Relaxed point defects in PaCl5 (C2/c)

Each is one defect in a periodic cell, named by the atoms that it adds and removes. Nearby atoms may have rearranged, and its site needn't be the most stable one. Unless it was free, the lattice is the bulk crystal's, which may come from another functional.

W in place of one Pa atom (Cl40Pa7W, charge +1), relaxed in r2SCAN+rVV10:
48
Lattice="0 -11.3073 0 -6.2597 -5.6536 8.1452 -9.5041 -5.6536 -7.8991" pbc="T T T"
Cl -9.706 -6.952 -7.259
Cl -8.516 -10.63 -6.641
W -10.093 -16.174 -5.879
Cl -10.104 -13.903 -5.881
Cl -7.956 -5.043 -5.249
Cl -6.494 -12.795 -4.467
Cl -10.461 -6.954 -4.499
Cl -10.789 -15.504 -3.588
Cl -6.909 -9.831 -3.447
Cl -5.715 -6.408 -2.713
Cl -9.676 -12.083 -2.643
Cl -11.183 -8.917 -2.09
Pa -3.357 -6.471 -1.954
Pa -11.239 -17.745 -1.852
Cl -7.3 -14.629 -1.943
Pa -7.309 -12.125 -1.904
Cl -3.358 -8.974 -1.913
Cl -4.948 -12.056 -1.15
Cl -8.852 -6.38 -1.213
Cl -12.838 -11.955 -1.013
Cl -11.587 -15.458 -0.434
Cl -7.718 -9.827 -0.413
Cl -3.758 -4.178 -0.413
Cl -12.005 -18.466 0.623
Cl -8.124 -12.79 0.613
Cl -4.176 -7.141 0.607
Cl -6.896 -16.18 1.412
Cl -2.72 -10.718 1.381
Cl -10.862 -10.533 1.504
Cl -12.442 -13.655 2.126
Pa -8.462 -10.485 2.144
Cl -8.46 -7.987 2.143
Pa -4.528 -4.845 2.106
Pa -12.395 -16.153 2.181
Cl -4.473 -13.655 2.162
Cl -6.061 -10.531 2.785
Cl -2.147 -4.983 2.779
Cl -10.026 -16.186 2.873
Cl -8.798 -12.789 3.675
Cl -4.918 -7.153 3.665
Cl -5.34 -15.452 4.719
Cl -9.207 -9.826 4.7
Cl -4.091 -11.962 5.302
Cl -8.075 -17.688 5.494
Pa -5.69 -6.431 6.139
Cl -5.739 -8.912 6.372
Cl -7.25 -12.077 6.931
Cl -6.156 -15.501 7.87

W in place of one Pa atom (Cl40Pa7W, charge -1, atomic moments summing to 1.8 μB), loosely relaxed in r2SCAN+rVV10:
48
Lattice="0 -11.3073 0 -6.2597 -5.6536 8.1452 -9.5041 -5.6536 -7.8991" pbc="T T T"
Cl -8.482 -10.613 -6.632
Cl -10.127 -13.527 -5.973
W -10.147 -15.753 -5.6
Cl -7.967 -16.053 -4.964
Cl -11.675 -10.512 -5.031
Cl -10.335 -6.845 -4.51
Cl -6.362 -12.752 -4.425
Cl -10.941 -15.271 -3.37
Cl -6.876 -9.806 -3.425
Cl -9.582 -12.078 -2.656
Cl -5.68 -6.429 -2.659
Cl -13.54 -17.811 -2.61
Pa -11.146 -17.688 -1.974
Cl -11.008 -8.883 -1.979
Cl -7.115 -14.568 -1.861
Pa -7.228 -12.075 -1.893
Cl -3.216 -8.934 -1.905
Pa -3.324 -6.432 -1.883
Cl -8.792 -6.249 -1.181
Cl -4.897 -11.92 -1.069
Cl -12.885 -12.157 -1.014
Cl -11.576 -15.425 -0.361
Cl -7.745 -9.795 -0.405
Cl -3.776 -4.176 -0.354
Cl -0.719 -2.058 0.141
Cl -15.598 -21.559 0.184
Cl -11.942 -18.39 0.606
Cl -8.153 -12.759 0.606
Cl -4.115 -7.132 0.616
Cl -6.917 -16.238 1.429
Cl -10.911 -10.56 1.509
Cl -2.732 -10.626 1.543
Pa -8.517 -10.474 2.147
Cl -8.569 -7.976 2.117
Pa -12.36 -16.127 2.152
Cl -4.634 -13.664 2.202
Cl -12.49 -13.628 2.178
Pa -4.572 -4.856 2.241
Cl -6.114 -10.51 2.736
Cl -9.991 -16.077 2.874
Cl -4.931 -7.144 3.59
Cl -8.783 -12.747 3.692
Cl -9.252 -9.801 4.706
Cl -5.352 -15.584 4.8
Cl -8.07 -17.809 5.237
Cl -5.397 -9.161 5.895
Pa -5.811 -6.709 6.291
Cl -7.2 -11.956 6.905
